Relaxed structures: BaZrO3/BiYO3 on LaInO3(001)

Each layer is strained to the substrate's lattice, and an alloy is one ordered cell. In a superlattice, the layers' middles were held while the interfaces relaxed.

Bulk BaZrO3, strained in its (001) plane, started from a⁻a⁻c⁺ tilts (BaZrO3), relaxed in r2SCAN:
{"group": "Pnma", "cell": {"a": 5.839, "b": 8.503, "c": 5.839}, "sites": [["Ba", "4c", 0, 0.75, 0.5], ["O", "4c", 0, 0.25, 0.0004], ["O", "8d", 0.2353, 0.0002, 0.7353], ["Zr", "4a", 0, 0, 0]]}

Bulk BiYO3, strained in its (001) plane, started from a⁻a⁻c⁺ tilts (BiYO3), relaxed in r2SCAN:
{"group": "Pnma", "cell": {"a": 5.839, "b": 8.6, "c": 5.839}, "sites": [["Bi", "4c", 0.0349, 0.75, 0.4884], ["O", "4c", 0.0435, 0.25, 0.1446], ["O", "8d", 0.1774, 0.0699, 0.6715], ["Y", "4a", 0, 0, 0]]}

Bulk BiYO3, strained in its (001) plane, started from a⁻a⁻c⁻ tilts (BiYO3), relaxed in r2SCAN:
{"group": "Imma", "cell": {"a": 5.839, "b": 8.784, "c": 5.839}, "sites": [["Bi", "4e", 0, 0.25, 0.4609], ["O", "4e", 0, 0.25, 0.859], ["O", "8g", 0.25, 0.0879, 0.25], ["Y", "4a", 0, 0, 0]]}

A superlattice of the two layers (11 Ba, 13 Bi, 72 O, 13 Y and 11 Zr atoms), relaxed in r2SCAN:
120
Lattice="5.839 0 0 0 5.839 0 0 0.0001 51.3514" pbc="T T T"
O 4.855 4.038 0.136
O 4.039 1.059 0.194
O 0.178 0.021 2.071
Ba 5.831 2.878 2.193
O 2.742 2.957 2.161
Ba 2.906 5.805 2.203
O 4.476 1.539 4.191
Zr 2.902 2.905 4.249
O 4.279 4.467 4.198
O 1.577 1.317 4.328
O 1.326 4.244 4.341
Zr 0.009 5.822 4.259
O 5.798 0.003 6.376
O 2.954 2.918 6.389
Ba 5.831 2.907 6.39
Ba 2.923 5.828 6.39
Zr 0 0 8.51
O 4.223 1.303 8.51
O 1.303 1.616 8.51
Zr 2.92 2.92 8.51
O 4.536 4.223 8.51
O 1.616 4.536 8.51
O 0 0 10.638
Ba 2.92 0 10.638
Ba 0 2.92 10.638
O 2.92 2.92 10.638
Zr 0 0 12.765
O 1.616 1.303 12.765
O 4.536 1.616 12.765
Zr 2.92 2.92 12.765
O 1.303 4.223 12.765
O 4.223 4.536 12.765
O 0 0 14.893
Ba 2.919 0 14.893
Ba 0 2.92 14.893
O 2.919 2.92 14.893
O 1.315 1.598 16.982
Zr 2.909 2.918 17.013
O 4.514 4.239 17.031
O 1.603 4.521 16.963
Zr 0.008 5.832 17.011
O 4.243 1.321 17.057
O 2.816 2.937 19.129
Ba 5.832 2.905 19.134
O 0.09 5.796 19.131
Ba 2.925 5.83 19.153
O 4.354 1.429 21.056
O 4.408 4.33 21.147
Zr 0.006 0.007 21.229
Zr 2.933 2.93 21.233
O 1.393 1.505 21.306
O 1.458 4.378 21.379
Ba 0.068 3.005 23.299
O 5.413 0.018 23.374
O 3.135 2.596 23.361
Bi 3.212 0.315 23.55
O 1.956 4.845 24.941
O 0.926 2.024 25.535
Y 0.148 0.001 25.61
O 3.893 0.971 25.58
Y 2.877 2.974 25.59
O 4.815 4.007 26.144
Bi 0.024 2.742 27.596
Bi 3.029 5.574 27.693
O 0.887 0.21 27.785
O 2.118 3.357 27.768
O 4.682 4.093 29.124
O 3.894 1.063 29.214
Y 5.814 0.019 29.855
Y 2.946 2.932 29.896
O 0.968 1.924 30.449
O 1.888 4.806 30.486
Bi 2.838 0.207 32.01
O 3.779 2.678 32.014
Bi 0.085 3.139 32.022
O 4.976 5.595 32.01
O 1.002 1.884 33.551
O 1.918 4.803 33.551
Y 0 0 34.152
Y 2.92 2.92 34.152
O 3.921 1.036 34.753
O 4.837 3.956 34.753
O 0.844 0.254 36.302
Bi 5.771 2.716 36.302
O 2.075 3.173 36.302
Bi 2.987 5.636 36.302
O 3.921 1.036 37.851
O 4.837 3.956 37.851
Y 0 0 38.452
Y 2.92 2.92 38.452
O 1.002 1.884 39.053
O 1.918 4.803 39.053
Bi 2.852 0.204 40.602
O 3.764 2.666 40.602
Bi 0.068 3.123 40.602
O 4.995 5.585 40.602
O 1.006 1.884 42.142
O 1.913 4.802 42.14
Y 0.01 0.007 42.757
Y 2.915 2.927 42.752
O 3.926 1.044 43.352
O 4.834 3.967 43.354
O 0.872 0.274 44.901
Bi 5.758 2.732 44.905
O 2.062 3.19 44.89
Bi 3.015 5.656 44.913
O 3.952 1.062 46.444
O 4.865 3.973 46.463
Y 2.901 2.944 47.032
Y 0.045 0.024 47.059
O 1.077 1.856 47.745
O 1.932 4.816 47.704
O 3.739 2.672 49.125
O 5.09 5.633 49.208
Bi 2.865 0.247 49.261
Bi 0.027 3.14 49.284
O 1.012 1.793 50.866
O 1.783 4.847 50.867
Zr 5.738 0.023 51.296
Y 2.961 2.962 51.272
